Relaxed structures from a DFT study of a free-standing 0.57 nm diameter [110] nanowire of RuAl (Pm-3m); 8 atoms per repeat

They can include metastable forms, forms that only their symmetry keeps from distorting, and reference structures, such as a clean host or a free molecule. Many lattices were held, and may come from another functional.

A wire (4 Al and 4 Ru atoms), relaxed in PBEsol:
8
Lattice="4.2186 0 0 0 15.9 0 0 -7.95 13.7698" pbc="T F F"
Al 2.109 3.032 4.868
Al 0 4.918 4.868
Ru 0 2.896 6.247
Ru 2.109 5.054 6.247
Al 2.109 2.629 7.493
Al 0 5.321 7.493
Ru 0 3.433 8.932
Ru 2.11 4.517 8.932

A wire (4 Al and 4 Ru atoms), relaxed in r2SCAN:
8
Lattice="4.2186 0 0 0 15.9 0 0 -7.95 13.7698" pbc="T F F"
Al 2.109 3.055 4.83
Al 0 4.896 4.83
Ru 0 2.871 6.183
Ru 2.109 5.08 6.184
Al 2.109 2.792 7.485
Al 0 5.158 7.486
Ru 4.218 3.403 9.04
Ru 2.11 4.547 9.04

A wire (4 Al and 4 Ru atoms, net moment 1.3 μB), relaxed in r2SCAN:
8
Lattice="4.2186 0 0 0 15.9 0 0 -7.95 13.7698" pbc="T F F"
Al 2.109 3.048 4.833
Al 0 4.903 4.833
Ru 0 2.874 6.184
Ru 2.109 5.076 6.185
Al 2.109 2.797 7.482
Al 0 5.153 7.483
Ru 0 3.385 9.039
Ru 2.109 4.564 9.04
